Relaxed structures from a DFT study of Mo(cyclo[C(CH2CH2)CHCHCHCH])(EtCp) adsorbed on Mo(110)

They can include metastable forms and reference structures, such as a clean host or a free molecule. Learned potentials proposed many of the starting structures, and made any amorphous part.

A slab (C14H17Mo101), relaxed in rev-vdW-DF2 with the first 50 atoms held:
132
Lattice="13.6343 0 0 -4.5448 12.8545 0 0 0 25" pbc="T T F"
Mo 0 0 6
Mo 2.727 0 6
Mo 5.454 0 6
Mo 8.181 0 6
Mo 10.907 0 6
Mo -0.909 2.571 6
Mo 1.818 2.571 6
Mo 4.545 2.571 6
Mo 7.272 2.571 6
Mo 9.998 2.571 6
Mo -1.818 5.142 6
Mo 0.909 5.142 6
Mo 3.636 5.142 6
Mo 6.363 5.142 6
Mo 9.089 5.142 6
Mo -2.727 7.713 6
Mo 0 7.713 6
Mo 2.727 7.713 6
Mo 5.454 7.713 6
Mo 8.181 7.713 6
Mo -3.636 10.284 6
Mo -0.909 10.284 6
Mo 1.818 10.284 6
Mo 4.545 10.284 6
Mo 7.272 10.284 6
Mo 0.909 1.286 8.226
Mo 3.636 1.286 8.226
Mo 6.363 1.286 8.226
Mo 9.089 1.286 8.226
Mo 11.816 1.286 8.226
Mo 0 3.856 8.226
Mo 2.727 3.856 8.226
Mo 5.454 3.856 8.226
Mo 8.181 3.856 8.226
Mo 10.907 3.856 8.226
Mo -0.909 6.427 8.226
Mo 1.818 6.427 8.226
Mo 4.545 6.427 8.226
Mo 7.272 6.427 8.226
Mo 9.999 6.427 8.226
Mo -1.818 8.998 8.226
Mo 0.909 8.998 8.226
Mo 3.636 8.998 8.226
Mo 6.363 8.998 8.226
Mo 9.089 8.998 8.226
Mo -2.727 11.569 8.226
Mo 0 11.569 8.226
Mo 2.727 11.569 8.226
Mo 5.454 11.569 8.226
Mo 8.181 11.569 8.226
Mo 2.729 0.019 10.442
Mo 11.802 5.122 10.427
Mo 8.167 7.699 10.444
Mo -3.608 10.29 10.44
Mo -0.896 10.3 10.44
Mo 1.826 10.291 10.433
Mo 0.001 0.001 10.46
Mo 5.457 0.008 10.461
Mo 8.183 0.003 10.461
Mo -0.904 2.569 10.46
Mo 1.818 2.567 10.457
Mo 4.546 2.571 10.464
Mo 7.276 2.574 10.464
Mo 9.995 2.562 10.461
Mo 0.909 5.148 10.46
Mo 3.627 5.146 10.459
Mo 6.364 5.13 10.451
Mo 9.087 5.14 10.467
Mo -0.011 7.724 10.468
Mo 2.713 7.716 10.46
Mo 5.457 7.715 10.464
Mo 10.905 7.703 10.484
Mo 4.551 10.283 10.454
Mo 7.287 10.294 10.457
Mo 6.365 12.852 10.456
Mo 0.911 1.268 12.597
Mo 3.63 1.294 12.59
Mo 6.372 1.306 12.602
Mo 9.088 1.28 12.605
Mo 11.82 1.272 12.602
Mo 0.011 3.821 12.594
Mo 5.457 3.845 12.597
Mo 10.9 3.845 12.581
Mo 2.714 3.851 12.585
Mo 8.178 3.867 12.601
Mo -0.919 6.339 12.628
Mo 4.487 6.409 12.553
Mo 7.287 6.436 12.62
Mo 10.037 6.438 12.633
Mo 3.627 9.001 12.586
Mo 9.06 8.992 12.612
Mo -2.741 11.553 12.614
Mo 0.032 11.585 12.562
Mo 2.731 11.567 12.582
Mo 5.467 11.551 12.592
Mo 8.149 11.568 12.619
Mo 1.78 6.465 12.681
Mo 6.304 8.914 12.663
Mo 0.924 9.03 12.664
Mo -1.753 9.05 12.777
C 9.437 10.396 14.535
Mo -0.244 7.743 14.637
C 6.75 7.696 14.589
C -2.682 10.318 14.595
H 7.309 6.712 14.714
C 9.992 8.132 14.676
C 8.89 9.061 14.795
C -2.345 8.863 14.859
H 9.902 7.093 15.043
H 8.911 11.269 14.965
H 2.615 6.492 15.101
H 5.794 7.496 15.098
H 3.882 8.58 15.159
H -2.129 11.045 15.206
H 0.518 4.818 15.412
C 7.542 8.757 15.383
H 6.96 9.698 15.405
C 1.668 6.743 15.597
C 0.573 5.835 15.794
H -1.848 8.703 15.846
H 1.952 9.982 15.927
C 3.764 8.861 16.226
C 1.407 7.944 16.345
H 7.656 8.438 16.442
H 4.385 9.753 16.392
C 2.303 9.139 16.546
C -0.378 6.475 16.628
H 4.163 8.031 16.831
H -1.325 6.052 16.955
C 0.144 7.761 16.977
H -0.331 8.488 17.634
H 2.204 9.463 17.596

A slab (C14H17Mo101), relaxed in rev-vdW-DF2 with the first 50 atoms held:
132
Lattice="13.6343 0 0 -4.5448 12.8545 0 0 0 25" pbc="T T F"
Mo 0 0 6
Mo 2.727 0 6
Mo 5.454 0 6
Mo 8.181 0 6
Mo 10.907 0 6
Mo -0.909 2.571 6
Mo 1.818 2.571 6
Mo 4.545 2.571 6
Mo 7.272 2.571 6
Mo 9.998 2.571 6
Mo -1.818 5.142 6
Mo 0.909 5.142 6
Mo 3.636 5.142 6
Mo 6.363 5.142 6
Mo 9.089 5.142 6
Mo -2.727 7.713 6
Mo 0 7.713 6
Mo 2.727 7.713 6
Mo 5.454 7.713 6
Mo 8.181 7.713 6
Mo -3.636 10.284 6
Mo -0.909 10.284 6
Mo 1.818 10.284 6
Mo 4.545 10.284 6
Mo 7.272 10.284 6
Mo 0.909 1.286 8.226
Mo 3.636 1.286 8.226
Mo 6.363 1.286 8.226
Mo 9.089 1.286 8.226
Mo 11.816 1.286 8.226
Mo 0 3.856 8.226
Mo 2.727 3.856 8.226
Mo 5.454 3.856 8.226
Mo 8.181 3.856 8.226
Mo 10.907 3.856 8.226
Mo -0.909 6.427 8.226
Mo 1.818 6.427 8.226
Mo 4.545 6.427 8.226
Mo 7.272 6.427 8.226
Mo 9.999 6.427 8.226
Mo -1.818 8.998 8.226
Mo 0.909 8.998 8.226
Mo 3.636 8.998 8.226
Mo 6.363 8.998 8.226
Mo 9.089 8.998 8.226
Mo -2.727 11.569 8.226
Mo 0 11.569 8.226
Mo 2.727 11.569 8.226
Mo 5.454 11.569 8.226
Mo 8.181 11.569 8.226
Mo 1.845 2.577 10.44
Mo 4.558 2.588 10.44
Mo 7.28 2.579 10.433
Mo 3.638 5.161 10.442
Mo -0.923 10.264 10.427
Mo 9.076 12.841 10.444
Mo 5.443 0.011 10.468
Mo 8.166 0.004 10.459
Mo 10.91 0.002 10.464
Mo -0.894 2.582 10.456
Mo 10.005 2.571 10.454
Mo -1.816 5.139 10.456
Mo 0.91 5.143 10.46
Mo 6.366 5.15 10.461
Mo 9.092 5.146 10.461
Mo 0.005 7.711 10.46
Mo 2.727 7.709 10.457
Mo 5.455 7.713 10.464
Mo 8.185 7.716 10.464
Mo 10.904 7.704 10.461
Mo 1.817 10.29 10.46
Mo 4.536 10.287 10.459
Mo 7.273 10.271 10.452
Mo 9.996 10.282 10.468
Mo -1.82 12.845 10.484
Mo 0.879 1.28 12.612
Mo 9.081 1.289 12.586
Mo 2.713 3.841 12.615
Mo 10.921 3.838 12.592
Mo -0.032 3.855 12.619
Mo 5.486 3.873 12.562
Mo 8.185 3.855 12.581
Mo -0.905 6.414 12.602
Mo 1.82 6.41 12.597
Mo 4.539 6.436 12.59
Mo 7.281 6.448 12.602
Mo 9.997 6.423 12.605
Mo -1.825 8.987 12.581
Mo 0.92 8.963 12.594
Mo 3.623 8.993 12.586
Mo 6.366 8.987 12.597
Mo 9.087 9.009 12.601
Mo -0.009 11.481 12.629
Mo -2.688 11.58 12.633
Mo 5.396 11.551 12.553
Mo 8.196 11.578 12.62
Mo 11.758 1.201 12.663
Mo 6.378 1.318 12.664
Mo 2.689 11.607 12.68
Mo 3.701 1.338 12.777
C 1.256 2.683 14.535
Mo 5.212 0.034 14.638
C 2.771 2.606 14.595
C 7.657 12.84 14.589
C 1.812 0.42 14.675
H 8.214 11.854 14.714
C 0.709 1.348 14.795
C 3.109 1.151 14.859
H 0.73 3.557 14.966
H -2.823 12.235 15.042
H 3.534 11.659 15.106
H 6.701 12.642 15.098
H 9.331 0.903 15.158
H 3.324 3.333 15.206
C 12.996 1.045 15.384
H 12.415 1.986 15.408
H 1.449 9.972 15.421
C 2.586 11.904 15.602
H 3.604 0.99 15.846
C 1.497 10.99 15.801
H 7.39 2.293 15.922
C 9.211 1.188 16.224
C 6.861 0.252 16.346
H 13.111 0.724 16.442
H 9.823 2.087 16.384
C 7.747 1.454 16.543
C 0.541 11.626 16.633
H 9.618 0.366 16.833
C 5.599 0.062 16.978
H -0.404 11.197 16.96
H 5.118 0.788 17.633
H 7.647 1.782 17.592

A slab (C14H17Mo101), relaxed in rev-vdW-DF2 with the first 50 atoms held:
132
Lattice="13.6343 0 0 -4.5448 12.8545 0 0 0 25" pbc="T T F"
Mo 0 0 6
Mo 2.727 0 6
Mo 5.454 0 6
Mo 8.181 0 6
Mo 10.907 0 6
Mo -0.909 2.571 6
Mo 1.818 2.571 6
Mo 4.545 2.571 6
Mo 7.272 2.571 6
Mo 9.998 2.571 6
Mo -1.818 5.142 6
Mo 0.909 5.142 6
Mo 3.636 5.142 6
Mo 6.363 5.142 6
Mo 9.089 5.142 6
Mo -2.727 7.713 6
Mo 0 7.713 6
Mo 2.727 7.713 6
Mo 5.454 7.713 6
Mo 8.181 7.713 6
Mo -3.636 10.284 6
Mo -0.909 10.284 6
Mo 1.818 10.284 6
Mo 4.545 10.284 6
Mo 7.272 10.284 6
Mo 0.909 1.286 8.226
Mo 3.636 1.286 8.226
Mo 6.363 1.286 8.226
Mo 9.089 1.286 8.226
Mo 11.816 1.286 8.226
Mo 0 3.856 8.226
Mo 2.727 3.856 8.226
Mo 5.454 3.856 8.226
Mo 8.181 3.856 8.226
Mo 10.907 3.856 8.226
Mo -0.909 6.427 8.226
Mo 1.818 6.427 8.226
Mo 4.545 6.427 8.226
Mo 7.272 6.427 8.226
Mo 9.999 6.427 8.226
Mo -1.818 8.998 8.226
Mo 0.909 8.998 8.226
Mo 3.636 8.998 8.226
Mo 6.363 8.998 8.226
Mo 9.089 8.998 8.226
Mo -2.727 11.569 8.226
Mo 0 11.569 8.226
Mo 2.727 11.569 8.226
Mo 5.454 11.569 8.226
Mo 8.181 11.569 8.226
Mo 2.753 0.008 10.442
Mo 5.467 0.016 10.439
Mo 8.184 0.009 10.449
Mo 7.284 2.588 10.427
Mo 2.733 7.707 10.443
Mo 8.172 7.695 10.433
Mo 6.374 12.845 10.45
Mo 13.632 0 10.451
Mo -0.907 2.572 10.458
Mo 1.829 2.556 10.471
Mo 4.551 2.581 10.457
Mo 9.999 2.569 10.456
Mo -1.815 5.143 10.46
Mo 0.911 5.136 10.455
Mo 3.63 5.142 10.45
Mo 6.354 5.138 10.464
Mo 9.093 5.136 10.463
Mo -0.009 7.723 10.47
Mo 5.454 7.722 10.457
Mo 10.896 7.709 10.456
Mo -0.923 10.281 10.451
Mo 1.811 10.288 10.465
Mo 4.533 10.296 10.46
Mo 7.275 10.283 10.464
Mo 9.994 10.285 10.472
Mo 0.895 1.313 12.598
Mo 6.345 1.274 12.616
Mo 9.121 1.281 12.569
Mo 11.815 1.297 12.57
Mo 8.177 3.842 12.579
Mo -0.003 3.871 12.599
Mo 2.747 3.853 12.605
Mo 5.437 3.876 12.58
Mo 10.912 3.861 12.601
Mo -0.906 6.409 12.586
Mo 1.824 6.405 12.595
Mo 4.531 6.422 12.608
Mo 7.271 6.432 12.574
Mo 10.005 6.401 12.607
Mo 0.944 8.939 12.557
Mo 9.059 8.94 12.631
Mo 3.634 8.979 12.579
Mo 6.34 8.981 12.587
Mo -2.749 11.621 12.601
Mo 5.432 11.573 12.572
Mo 3.684 1.274 12.697
Mo 0.003 11.511 12.654
Mo 2.732 11.611 12.695
Mo 8.207 11.556 12.72
Mo -1.856 9.034 12.759
H -0.985 8.633 14.465
C 6.435 0.137 14.644
C 5.148 0.919 14.63
Mo -3.601 10.227 14.607
C 1.501 11.57 14.713
H 7.404 12.051 14.693
C -0.494 12.767 14.692
C 0.061 11.428 14.88
H 1.051 0.915 14.972
H 3.073 0.148 15.113
C -1.617 9.391 15.115
H 2.165 10.801 15.127
C 8.186 11.462 15.249
H 7.263 0.502 15.257
H 5.089 1.811 15.262
H 7.19 9.448 15.469
C -0.539 10.317 15.721
C 7.991 10.127 15.752
C 0.547 0.674 15.943
H -0.383 1.269 15.922
H -1.929 8.668 15.897
C 9.269 12.075 15.986
H 0.311 9.69 16.056
H -0.95 10.774 16.64
C 8.995 9.893 16.73
C -3.862 11.079 16.868
H 1.675 2.218 16.961
H 2.389 0.601 17.129
C 1.437 1.152 17.087
H 9.152 8.961 17.27
H -3.027 11.204 17.553
H 0.934 1.025 18.057

A slab (C14H17Mo101), relaxed in rev-vdW-DF2 with the first 50 atoms held:
132
Lattice="13.6343 0 0 -4.5448 12.8545 0 0 0 25" pbc="T T F"
Mo 0 0 6
Mo 2.727 0 6
Mo 5.454 0 6
Mo 8.181 0 6
Mo 10.907 0 6
Mo -0.909 2.571 6
Mo 1.818 2.571 6
Mo 4.545 2.571 6
Mo 7.272 2.571 6
Mo 9.998 2.571 6
Mo -1.818 5.142 6
Mo 0.909 5.142 6
Mo 3.636 5.142 6
Mo 6.363 5.142 6
Mo 9.089 5.142 6
Mo -2.727 7.713 6
Mo 0 7.713 6
Mo 2.727 7.713 6
Mo 5.454 7.713 6
Mo 8.181 7.713 6
Mo -3.636 10.284 6
Mo -0.909 10.284 6
Mo 1.818 10.284 6
Mo 4.545 10.284 6
Mo 7.272 10.284 6
Mo 0.909 1.286 8.226
Mo 3.636 1.286 8.226
Mo 6.363 1.286 8.226
Mo 9.089 1.286 8.226
Mo 11.816 1.286 8.226
Mo 0 3.856 8.226
Mo 2.727 3.856 8.226
Mo 5.454 3.856 8.226
Mo 8.181 3.856 8.226
Mo 10.907 3.856 8.226
Mo -0.909 6.427 8.226
Mo 1.818 6.427 8.226
Mo 4.545 6.427 8.226
Mo 7.272 6.427 8.226
Mo 9.999 6.427 8.226
Mo -1.818 8.998 8.226
Mo 0.909 8.998 8.226
Mo 3.636 8.998 8.226
Mo 6.363 8.998 8.226
Mo 9.089 8.998 8.226
Mo -2.727 11.569 8.226
Mo 0 11.569 8.226
Mo 2.727 11.569 8.226
Mo 5.454 11.569 8.226
Mo 8.181 11.569 8.226
Mo 4.529 2.561 10.435
Mo 7.254 2.569 10.444
Mo 0.897 5.132 10.446
Mo 6.355 5.151 10.437
Mo -2.723 7.721 10.443
Mo 5.46 7.725 10.448
Mo 8.2 7.724 10.431
Mo 4.551 10.299 10.425
Mo 0.004 0.001 10.463
Mo 2.727 -0.001 10.463
Mo 8.181 0.002 10.45
Mo 10.913 0.007 10.458
Mo 1.814 2.576 10.466
Mo 9.996 2.582 10.466
Mo 12.72 2.571 10.464
Mo 3.629 5.132 10.48
Mo 9.079 5.138 10.452
Mo 11.803 5.148 10.478
Mo 0.006 7.708 10.476
Mo 2.741 7.702 10.477
Mo -0.901 10.277 10.462
Mo 1.819 10.268 10.463
Mo 7.274 10.287 10.461
Mo 9.995 10.288 10.459
Mo 0.912 12.85 10.456
Mo 0.903 1.282 12.601
Mo 3.631 1.252 12.565
Mo 6.374 1.269 12.582
Mo 9.083 1.275 12.589
Mo 11.807 1.279 12.609
Mo -0.015 3.842 12.58
Mo 5.462 3.792 12.645
Mo 10.882 3.82 12.646
Mo 2.725 3.867 12.624
Mo 8.197 3.888 12.639
Mo -0.932 6.414 12.615
Mo 7.197 6.435 12.602
Mo 9.918 6.423 12.609
Mo -1.827 8.994 12.568
Mo 6.365 9.043 12.575
Mo 9.087 8.986 12.584
Mo 3.668 9.062 12.643
Mo 0.012 11.546 12.588
Mo -2.732 11.56 12.602
Mo 2.723 11.584 12.59
Mo 5.453 11.576 12.577
Mo 8.196 11.581 12.606
Mo 1.779 6.397 12.659
Mo 0.931 8.958 12.689
Mo 4.551 6.455 12.771
C 9.517 4.786 14.382
C 6.852 4.817 14.582
H 9.768 5.884 14.597
C 6.219 6.2 14.638
Mo 2.947 7.645 14.644
C 4.499 4.554 14.744
C 5.76 3.854 14.82
H -0.589 6.019 14.829
H 10.363 4.242 14.88
C 4.734 6.021 14.893
H 0.226 9.208 15.043
H 3.568 4.108 15.121
C 8.222 4.492 15.216
H 6.713 6.99 15.221
H 5.91 2.903 15.334
H 2.509 10.639 15.315
H 8.228 3.427 15.501
H -1.433 7.481 15.497
C 1.145 8.858 15.54
C 2.336 9.645 15.723
C -0.963 6.522 15.756
H 4.37 6.454 15.857
H 8.281 5.071 16.162
H -1.738 5.861 16.17
C 1.258 7.672 16.35
C 3.197 8.938 16.603
C 0.198 6.678 16.724
H 0.67 5.697 16.903
H 4.186 9.26 16.921
C 2.531 7.734 16.985
H -0.21 6.999 17.703
H 2.916 6.981 17.672

A slab (C14H17Mo101), relaxed in rev-vdW-DF2 with the first 50 atoms held:
132
Lattice="13.6343 0 0 -4.5448 12.8545 0 0 0 25" pbc="T T F"
Mo 0 0 6
Mo 2.727 0 6
Mo 5.454 0 6
Mo 8.181 0 6
Mo 10.907 0 6
Mo -0.909 2.571 6
Mo 1.818 2.571 6
Mo 4.545 2.571 6
Mo 7.272 2.571 6
Mo 9.998 2.571 6
Mo -1.818 5.142 6
Mo 0.909 5.142 6
Mo 3.636 5.142 6
Mo 6.363 5.142 6
Mo 9.089 5.142 6
Mo -2.727 7.713 6
Mo 0 7.713 6
Mo 2.727 7.713 6
Mo 5.454 7.713 6
Mo 8.181 7.713 6
Mo -3.636 10.284 6
Mo -0.909 10.284 6
Mo 1.818 10.284 6
Mo 4.545 10.284 6
Mo 7.272 10.284 6
Mo 0.909 1.286 8.226
Mo 3.636 1.286 8.226
Mo 6.363 1.286 8.226
Mo 9.089 1.286 8.226
Mo 11.816 1.286 8.226
Mo 0 3.856 8.226
Mo 2.727 3.856 8.226
Mo 5.454 3.856 8.226
Mo 8.181 3.856 8.226
Mo 10.907 3.856 8.226
Mo -0.909 6.427 8.226
Mo 1.818 6.427 8.226
Mo 4.545 6.427 8.226
Mo 7.272 6.427 8.226
Mo 9.999 6.427 8.226
Mo -1.818 8.998 8.226
Mo 0.909 8.998 8.226
Mo 3.636 8.998 8.226
Mo 6.363 8.998 8.226
Mo 9.089 8.998 8.226
Mo -2.727 11.569 8.226
Mo 0 11.569 8.226
Mo 2.727 11.569 8.226
Mo 5.454 11.569 8.226
Mo 8.181 11.569 8.226
Mo 8.193 0.007 10.45
Mo 10.917 0.011 10.434
Mo 7.271 2.606 10.429
Mo 0.899 5.144 10.444
Mo 6.372 5.159 10.435
Mo 2.727 7.695 10.433
Mo 8.177 7.733 10.434
Mo -0.924 10.261 10.433
Mo 4.542 10.295 10.449
Mo 0 0.002 10.457
Mo 1.824 2.568 10.469
Mo 4.551 2.552 10.459
Mo 9.982 2.584 10.471
Mo 12.716 2.571 10.457
Mo -1.814 5.141 10.455
Mo 3.645 5.131 10.464
Mo 9.096 5.158 10.458
Mo 0 7.719 10.466
Mo 5.457 7.719 10.458
Mo 10.902 7.704 10.469
Mo 1.814 10.281 10.47
Mo 7.266 10.286 10.464
Mo 9.993 10.283 10.457
Mo -1.815 12.845 10.457
Mo 0.918 12.842 10.468
Mo 0.9 1.287 12.595
Mo 6.388 1.263 12.609
Mo 9.106 1.31 12.558
Mo 11.82 1.272 12.588
Mo -0.036 3.844 12.606
Mo 2.655 3.862 12.561
Mo 10.907 3.876 12.603
Mo -0.909 6.426 12.603
Mo 1.783 6.38 12.558
Mo 7.252 6.411 12.612
Mo 10.019 6.424 12.58
Mo 3.619 8.923 12.588
Mo -1.81 9.009 12.581
Mo 0.908 9.011 12.629
Mo 9.066 9.008 12.58
Mo 6.377 9.06 12.647
Mo 5.434 11.509 12.648
Mo -2.761 11.573 12.602
Mo -0.045 11.565 12.643
Mo 8.191 11.581 12.594
Mo 5.417 3.83 12.67
Mo 8.158 3.895 12.688
Mo 4.567 6.398 12.677
Mo 3.629 1.299 12.751
Mo 2.78 11.571 12.789
Mo 0.902 12.834 14.489
H 3.06 1.903 14.586
C 7.347 5.208 14.633
C 6.136 6.103 14.641
C 2.746 9.77 14.605
C 6.83 3.816 14.7
C 4.962 5.202 14.717
C 4.083 9.15 14.723
C 5.094 10.242 14.65
C 4.317 11.54 14.655
C 5.384 3.815 14.897
C 2.856 11.243 14.926
H 1.862 9.241 15.007
C 4.035 1.546 15.113
H 7.426 2.996 15.114
H 4.002 5.52 15.14
H 4.734 12.408 15.178
H 8.2 5.493 15.256
H 6.17 7.002 15.265
H 5.976 10.175 15.301
H 4.243 8.287 15.374
C 4.627 2.82 15.759
H 3.567 0.92 15.908
H 3.805 3.382 16.246
C 2.299 11.679 16.282
H 1.213 11.413 16.354
H 2.386 12.79 16.39
H 5.301 2.511 16.581
H 2.912 9.939 17.436
C 3.008 11.033 17.48
H 4.078 11.284 17.471
H 2.574 11.383 18.426
